Relaxed structures from a DFT study of Cl at the Σ3 (112)[1-10] symmetric tilt grain boundary in fcc Rh

They can include metastable forms and reference structures, such as a clean host or a free molecule. Learned potentials proposed many of the starting structures, and made any amorphous part.

A slab (1 Cl and 128 Rh atoms), relaxed in r2SCAN with the first 24 atoms held:
129
Lattice="5.3749 6.5829 0 -5.3749 6.5829 0 0 0 36.99" pbc="T T F"
Rh -4.706 7.118 16.522
Rh -2.018 7.118 16.522
Rh 0.669 7.118 16.522
Rh 3.356 7.118 16.522
Rh -0.675 2.756 17.149
Rh 2.013 2.756 17.149
Rh -0.675 9.339 17.149
Rh 2.013 9.339 17.149
Rh -2.019 4.884 17.958
Rh 0.669 4.884 17.958
Rh 3.357 4.884 17.958
Rh 0.669 11.467 17.958
Rh 0.669 1.593 19.028
Rh -2.018 8.175 19.028
Rh 0.669 8.175 19.028
Rh 3.356 8.175 19.028
Rh -3.362 6.047 19.837
Rh -0.675 6.047 19.837
Rh 2.013 6.048 19.837
Rh 4.7 6.047 19.837
Rh -2.019 3.826 20.464
Rh 0.669 3.826 20.464
Rh -2.018 10.409 20.464
Rh 0.669 10.409 20.464
Rh -3.363 5.002 6.495
Rh -0.676 5.002 6.495
Rh 2.012 5.002 6.495
Rh -0.676 11.584 6.495
Rh -4.708 7.143 7.214
Rh -2.021 7.143 7.214
Rh 0.667 7.143 7.214
Rh 3.354 7.143 7.214
Rh -0.676 2.734 7.859
Rh 2.011 2.734 7.859
Rh -0.676 9.317 7.859
Rh 2.011 9.317 7.859
Rh -2.019 4.939 8.712
Rh 0.668 4.939 8.712
Rh 3.355 4.939 8.712
Rh 0.668 11.521 8.712
Rh -3.364 7.162 9.508
Rh -0.676 7.162 9.508
Rh 2.011 7.162 9.508
Rh 4.699 7.162 9.508
Rh -2.019 2.76 10.219
Rh 0.668 2.76 10.219
Rh -2.019 9.343 10.219
Rh 0.669 9.343 10.219
Rh -3.362 4.941 11.011
Rh -0.675 4.941 11.011
Rh 2.013 4.941 11.011
Rh -0.675 11.524 11.011
Rh -4.706 7.133 11.807
Rh -2.019 7.133 11.807
Rh 0.669 7.134 11.807
Rh 3.356 7.133 11.807
Rh -0.675 2.757 12.542
Rh 2.013 2.757 12.542
Rh -0.675 9.339 12.542
Rh 2.013 9.339 12.542
Rh -2.019 4.952 13.347
Rh 0.669 4.952 13.348
Rh 3.356 4.952 13.347
Rh 0.669 11.535 13.348
Rh -3.362 7.139 14.148
Rh -0.675 7.139 14.148
Rh 2.012 7.139 14.148
Rh 4.7 7.139 14.148
Rh -2.018 2.742 14.848
Rh 0.669 2.741 14.848
Rh -2.019 9.324 14.848
Rh 0.669 9.324 14.848
Rh -3.362 4.951 15.678
Rh -0.675 4.95 15.678
Rh 2.013 4.95 15.678
Rh -0.675 11.534 15.678
Rh -0.676 1.658 21.309
Rh -3.361 8.241 21.309
Rh -0.671 8.242 21.31
Rh 2.01 8.242 21.31
Rh -4.706 6.033 22.138
Rh -2.019 6.033 22.138
Rh 0.669 6.031 22.134
Rh 3.357 6.033 22.137
Rh -0.674 3.847 22.838
Rh 2.011 3.847 22.838
Rh -0.676 10.431 22.838
Rh 2.014 10.431 22.838
Rh 0.669 1.659 23.642
Rh -2.024 8.243 23.64
Rh 0.669 8.244 23.637
Rh 3.361 8.243 23.64
Rh -3.361 6.047 24.445
Rh -0.675 6.044 24.442
Rh 2.013 6.044 24.442
Rh 4.699 6.047 24.445
Rh -2.018 3.839 25.181
Rh 0.669 3.839 25.181
Rh -2.019 10.422 25.181
Rh 0.669 10.428 25.183
Rh -0.678 1.651 25.984
Rh -3.359 8.234 25.983
Rh -0.666 8.233 25.956
Rh 2.004 8.233 25.955
Rh -4.707 6.048 26.764
Rh -2.013 6.055 26.763
Rh 0.669 6.055 26.763
Rh 3.35 6.055 26.763
Rh -0.673 3.867 27.484
Rh 2.008 3.867 27.484
Rh -0.68 10.448 27.481
Rh 2.014 10.448 27.481
Rh 0.668 1.639 28.28
Rh -2.033 8.226 28.295
Rh 0.668 8.229 28.277
Rh 3.369 8.226 28.297
Rh -3.358 6.021 29.112
Rh -0.676 6.021 29.122
Rh 2.012 6.022 29.122
Rh 4.694 6.02 29.112
Rh -2.022 3.847 29.77
Rh 0.667 3.869 29.77
Rh -2.019 10.43 29.77
Rh 0.667 10.435 29.771
Rh -0.709 1.688 30.542
Rh -3.33 8.271 30.541
Rh -0.662 8.288 30.492
Rh 1.998 8.287 30.492
Cl 0.668 1.485 32.429

A slab (1 Cl and 128 Rh atoms), relaxed in r2SCAN with the first 24 atoms held:
129
Lattice="5.3749 6.5829 0 -5.3749 6.5829 0 0 0 36.99" pbc="T T F"
Rh -4.706 7.118 16.522
Rh -2.018 7.118 16.522
Rh 0.669 7.118 16.522
Rh 3.356 7.118 16.522
Rh -0.675 2.756 17.149
Rh 2.013 2.756 17.149
Rh -0.675 9.339 17.149
Rh 2.013 9.339 17.149
Rh -2.019 4.884 17.958
Rh 0.669 4.884 17.958
Rh 3.357 4.884 17.958
Rh 0.669 11.467 17.958
Rh 0.669 1.593 19.028
Rh -2.018 8.175 19.028
Rh 0.669 8.175 19.028
Rh 3.356 8.175 19.028
Rh -3.362 6.047 19.837
Rh -0.675 6.047 19.837
Rh 2.013 6.048 19.837
Rh 4.7 6.047 19.837
Rh -2.019 3.826 20.464
Rh 0.669 3.826 20.464
Rh -2.018 10.409 20.464
Rh 0.669 10.409 20.464
Cl -3.358 6.931 5.139
Rh -3.364 4.908 6.483
Rh -0.623 4.97 6.497
Rh 2.012 5.003 6.504
Rh -0.728 11.553 6.497
Rh -4.748 7.159 7.182
Rh -1.982 7.158 7.181
Rh 0.683 7.155 7.218
Rh 3.338 7.155 7.219
Rh -0.682 2.742 7.867
Rh 2.011 2.757 7.89
Rh -0.67 9.325 7.867
Rh 2.011 9.33 7.855
Rh -2.022 4.934 8.715
Rh 0.664 4.942 8.723
Rh 3.358 4.942 8.723
Rh 0.67 11.517 8.715
Rh 2.011 7.149 9.522
Rh -3.364 7.159 9.499
Rh -0.698 7.162 9.471
Rh 4.72 7.161 9.472
Rh -2.018 2.751 10.222
Rh 0.67 2.759 10.225
Rh -2.02 9.342 10.225
Rh 0.667 9.334 10.222
Rh -3.363 4.94 11.011
Rh -0.672 4.945 11.015
Rh 2.012 4.94 11.022
Rh -0.678 11.528 11.015
Rh -4.71 7.136 11.801
Rh -2.015 7.135 11.801
Rh 0.673 7.135 11.815
Rh 3.351 7.134 11.816
Rh -0.677 2.756 12.542
Rh 2.013 2.757 12.543
Rh -0.673 9.339 12.542
Rh 2.013 9.338 12.542
Rh -2.021 4.952 13.345
Rh 0.67 11.534 13.345
Rh 0.666 4.951 13.352
Rh 3.359 4.951 13.352
Rh -3.362 7.137 14.145
Rh -0.68 7.14 14.145
Rh 4.705 7.14 14.145
Rh 2.012 7.137 14.158
Rh -2.02 9.323 14.85
Rh -2.018 2.741 14.851
Rh 0.67 2.74 14.85
Rh 0.668 9.324 14.851
Rh -3.362 4.95 15.678
Rh 2.013 4.949 15.681
Rh -0.676 4.951 15.678
Rh -0.673 11.534 15.677
Rh -0.675 1.659 21.307
Rh -3.362 8.242 21.307
Rh -0.675 8.241 21.308
Rh 2.013 8.242 21.308
Rh -4.706 6.032 22.137
Rh -2.019 6.032 22.137
Rh 0.669 6.032 22.137
Rh 3.356 6.032 22.138
Rh -0.675 3.847 22.837
Rh 2.013 3.848 22.837
Rh -0.675 10.43 22.838
Rh 2.013 10.431 22.838
Rh 0.669 1.66 23.638
Rh -2.019 8.243 23.638
Rh 0.669 8.243 23.638
Rh 3.356 8.243 23.638
Rh -3.362 6.047 24.443
Rh -0.675 6.047 24.443
Rh 2.013 6.047 24.443
Rh 4.7 6.047 24.443
Rh -2.019 3.841 25.178
Rh 0.669 3.841 25.178
Rh -2.019 10.424 25.178
Rh 0.669 10.424 25.178
Rh -0.675 1.649 25.974
Rh -3.362 8.232 25.975
Rh -0.675 8.232 25.974
Rh 2.013 8.232 25.975
Rh -4.706 6.051 26.766
Rh -2.019 6.051 26.766
Rh 0.669 6.051 26.766
Rh 3.356 6.051 26.766
Rh -0.676 3.87 27.477
Rh 2.011 3.87 27.477
Rh -0.676 10.452 27.477
Rh 2.011 10.452 27.477
Rh 0.668 1.647 28.273
Rh -2.019 8.229 28.273
Rh 0.668 8.229 28.273
Rh 3.355 8.229 28.273
Rh -3.363 6.025 29.126
Rh -0.676 6.025 29.126
Rh 2.012 6.025 29.126
Rh 4.699 6.025 29.126
Rh -2.021 3.851 29.771
Rh 0.667 3.851 29.771
Rh -2.021 10.434 29.771
Rh 0.667 10.434 29.771
Rh -0.675 1.709 30.489
Rh -3.363 8.292 30.489
Rh -0.675 8.292 30.489
Rh 2.012 8.292 30.489

A slab (1 Cl and 127 Rh atoms), relaxed in r2SCAN with the first 24 atoms held:
128
Lattice="5.3749 6.5829 0 -5.3749 6.5829 0 0 0 36.99" pbc="T T F"
Rh -4.706 7.118 16.522
Rh -2.018 7.118 16.522
Rh 0.669 7.118 16.522
Rh 3.356 7.118 16.522
Rh -0.675 2.756 17.149
Rh 2.013 2.756 17.149
Rh -0.675 9.339 17.149
Rh 2.013 9.339 17.149
Rh -2.019 4.884 17.958
Rh 0.669 4.884 17.958
Rh 3.357 4.884 17.958
Rh 0.669 11.467 17.958
Rh 0.669 1.593 19.028
Rh -2.018 8.175 19.028
Rh 0.669 8.175 19.028
Rh 3.356 8.175 19.028
Rh -3.362 6.047 19.837
Rh -0.675 6.047 19.837
Rh 2.013 6.048 19.837
Rh 4.7 6.047 19.837
Rh -2.019 3.826 20.464
Rh 0.669 3.826 20.464
Rh -2.018 10.409 20.464
Rh 0.669 10.409 20.464
Rh -3.363 5.001 6.496
Rh -0.676 5.001 6.497
Rh 2.012 5.001 6.496
Rh -0.676 11.584 6.496
Rh -4.708 7.143 7.215
Rh -2.021 7.143 7.215
Rh 0.667 7.143 7.215
Rh 3.354 7.143 7.215
Rh -0.676 2.734 7.86
Rh 2.011 2.734 7.86
Rh -0.676 9.317 7.86
Rh 2.011 9.317 7.86
Rh -2.02 4.939 8.713
Rh 0.668 4.939 8.713
Rh 3.355 4.939 8.713
Rh 0.668 11.522 8.713
Rh -3.364 7.162 9.509
Rh -0.676 7.162 9.509
Rh 2.011 7.162 9.509
Rh 4.698 7.162 9.509
Rh -2.019 2.76 10.22
Rh 0.669 2.76 10.22
Rh -2.019 9.343 10.22
Rh 0.668 9.343 10.22
Rh -3.362 4.941 11.012
Rh -0.675 4.941 11.011
Rh 2.013 4.941 11.012
Rh -0.675 11.524 11.011
Rh -4.706 7.133 11.808
Rh -2.019 7.134 11.808
Rh 0.669 7.134 11.808
Rh 3.356 7.133 11.808
Rh -0.675 2.756 12.543
Rh 2.013 2.756 12.543
Rh -0.675 9.339 12.543
Rh 2.013 9.339 12.543
Rh -2.019 4.953 13.348
Rh 0.668 4.952 13.348
Rh 3.356 4.952 13.348
Rh 0.669 11.535 13.348
Rh -3.362 7.14 14.149
Rh -0.675 7.14 14.148
Rh 2.012 7.14 14.149
Rh 4.7 7.139 14.149
Rh -2.019 2.741 14.849
Rh 0.669 2.741 14.849
Rh -2.018 9.325 14.848
Rh 0.669 9.325 14.849
Rh -3.362 4.951 15.678
Rh -0.675 4.951 15.678
Rh 2.012 4.95 15.678
Rh -0.675 11.534 15.679
Rh -0.675 1.656 21.308
Rh -3.363 8.242 21.305
Rh -0.675 8.238 21.306
Rh 2.014 8.242 21.305
Rh -4.708 6.03 22.136
Rh -2.021 6.032 22.142
Rh 0.671 6.032 22.141
Rh 3.358 6.03 22.136
Rh -0.675 3.843 22.84
Rh 2.014 3.845 22.837
Rh -0.675 10.431 22.843
Rh 2.01 10.428 22.837
Rh 0.669 1.657 23.639
Rh -2.017 8.244 23.632
Rh 0.667 8.244 23.631
Rh 3.356 8.239 23.639
Rh -3.359 6.045 24.432
Rh 2.009 6.045 24.432
Rh 4.7 6.041 24.451
Rh -0.675 6.058 24.454
Rh -2.016 3.839 25.174
Rh 0.666 3.839 25.174
Rh -2.022 10.427 25.18
Rh 0.671 10.427 25.18
Rh -0.675 1.633 25.978
Rh -3.361 8.228 25.967
Rh -0.675 8.238 25.971
Rh 2.01 8.227 25.966
Rh -4.716 6.045 26.791
Rh -2.021 6.045 26.753
Rh 0.669 6.045 26.754
Rh 3.365 6.045 26.792
Rh -0.677 3.855 27.48
Rh 2.019 3.876 27.488
Rh -0.676 10.481 27.477
Rh 2.003 10.459 27.487
Rh 0.668 1.612 28.257
Rh 3.355 8.196 28.256
Rh -2.011 8.264 28.258
Rh 0.66 8.264 28.258
Rh -3.311 6.041 29.085
Rh -0.676 6.013 29.116
Rh 1.957 6.041 29.085
Rh -1.998 3.802 29.776
Rh 0.643 3.801 29.777
Rh -2.034 10.481 29.802
Rh 0.68 10.479 29.801
Rh -0.676 1.537 30.429
Rh -3.34 8.295 30.455
Rh -0.676 8.282 30.474
Rh 1.988 8.295 30.454
Cl -0.678 12.237 30.945

A slab (1 Cl and 127 Rh atoms), relaxed in r2SCAN with the first 24 atoms held:
128
Lattice="5.3749 6.5829 0 -5.3749 6.5829 0 0 0 36.99" pbc="T T F"
Rh -4.706 7.118 16.522
Rh -2.018 7.118 16.522
Rh 0.669 7.118 16.522
Rh 3.356 7.118 16.522
Rh -0.675 2.756 17.149
Rh 2.013 2.756 17.149
Rh -0.675 9.339 17.149
Rh 2.013 9.339 17.149
Rh -2.019 4.884 17.958
Rh 0.669 4.884 17.958
Rh 3.357 4.884 17.958
Rh 0.669 11.467 17.958
Rh 0.669 1.593 19.028
Rh -2.018 8.175 19.028
Rh 0.669 8.175 19.028
Rh 3.356 8.175 19.028
Rh -3.362 6.047 19.837
Rh -0.675 6.047 19.837
Rh 2.013 6.048 19.837
Rh 4.7 6.047 19.837
Rh -2.019 3.826 20.464
Rh 0.669 3.826 20.464
Rh -2.018 10.409 20.464
Rh 0.669 10.409 20.464
Cl 0.669 11.366 4.56
Rh -3.33 4.983 6.448
Rh -0.708 11.566 6.448
Rh -0.661 5.001 6.498
Rh 1.998 5 6.498
Rh -2.018 7.142 7.219
Rh 0.668 7.148 7.219
Rh 3.354 7.142 7.219
Rh -4.707 7.164 7.219
Rh -0.676 2.734 7.868
Rh 2.013 2.735 7.867
Rh -0.681 9.316 7.877
Rh 2.017 9.316 7.877
Rh -2.033 4.938 8.694
Rh 0.669 4.941 8.712
Rh 3.37 4.938 8.693
Rh 0.669 11.517 8.709
Rh -3.366 7.162 9.505
Rh -0.679 7.16 9.508
Rh 2.015 7.16 9.508
Rh 4.702 7.162 9.505
Rh -2.013 2.767 10.226
Rh 0.669 2.767 10.226
Rh 0.669 9.343 10.224
Rh -2.024 9.35 10.226
Rh -3.358 4.945 11.005
Rh -0.666 4.945 11.033
Rh 2.004 4.944 11.033
Rh -0.678 11.528 11.005
Rh -4.706 7.133 11.807
Rh -2.019 7.134 11.807
Rh 0.669 7.14 11.805
Rh 3.357 7.134 11.807
Rh -0.674 2.755 12.546
Rh 2.013 2.755 12.546
Rh -0.675 9.341 12.543
Rh 2.014 9.341 12.543
Rh -2.024 4.954 13.347
Rh 3.362 4.954 13.347
Rh 0.669 11.536 13.345
Rh 0.669 4.955 13.351
Rh -3.363 7.141 14.149
Rh -0.676 7.142 14.149
Rh 2.014 7.142 14.149
Rh 4.701 7.14 14.15
Rh -2.019 2.743 14.85
Rh -2.018 9.326 14.85
Rh 0.669 9.326 14.849
Rh 0.669 2.741 14.853
Rh -3.361 4.95 15.677
Rh -0.671 4.952 15.677
Rh 2.01 4.952 15.677
Rh -0.676 11.533 15.678
Rh -0.675 1.656 21.306
Rh -3.364 8.243 21.304
Rh -0.675 8.241 21.306
Rh 2.014 8.243 21.304
Rh -4.707 6.033 22.137
Rh -2.021 6.036 22.144
Rh 0.671 6.036 22.144
Rh 3.357 6.034 22.137
Rh -0.675 3.847 22.835
Rh 2.011 3.848 22.833
Rh -0.675 10.435 22.838
Rh 2.014 10.431 22.834
Rh 0.668 1.661 23.636
Rh -2.018 8.248 23.63
Rh 0.667 8.249 23.63
Rh 3.357 8.243 23.637
Rh -3.361 6.052 24.437
Rh 2.011 6.051 24.437
Rh 4.7 6.048 24.452
Rh -0.675 6.061 24.452
Rh -2.017 3.847 25.173
Rh 0.667 3.847 25.173
Rh -2.018 10.434 25.172
Rh 0.668 10.433 25.172
Rh -0.675 1.645 25.978
Rh -3.361 8.238 25.965
Rh -0.675 8.247 25.971
Rh 2.011 8.237 25.965
Rh -4.721 6.054 26.798
Rh -2.023 6.06 26.762
Rh 0.672 6.06 26.762
Rh 3.371 6.054 26.799
Rh -0.677 3.875 27.471
Rh 2.015 3.88 27.469
Rh -0.676 10.492 27.483
Rh 2.006 10.464 27.469
Rh 0.659 1.624 28.263
Rh -2.018 8.242 28.251
Rh 0.666 8.241 28.251
Rh 3.364 8.209 28.262
Rh -3.369 6.034 29.108
Rh -0.676 6.028 29.134
Rh 2.017 6.033 29.109
Rh -2.017 10.45 29.736
Rh 0.663 10.45 29.735
Rh -2.02 3.854 29.765
Rh 0.666 3.852 29.765
Rh -0.676 1.715 30.431
Rh -3.363 8.314 30.453
Rh -0.675 8.322 30.468
Rh 2.012 8.313 30.452
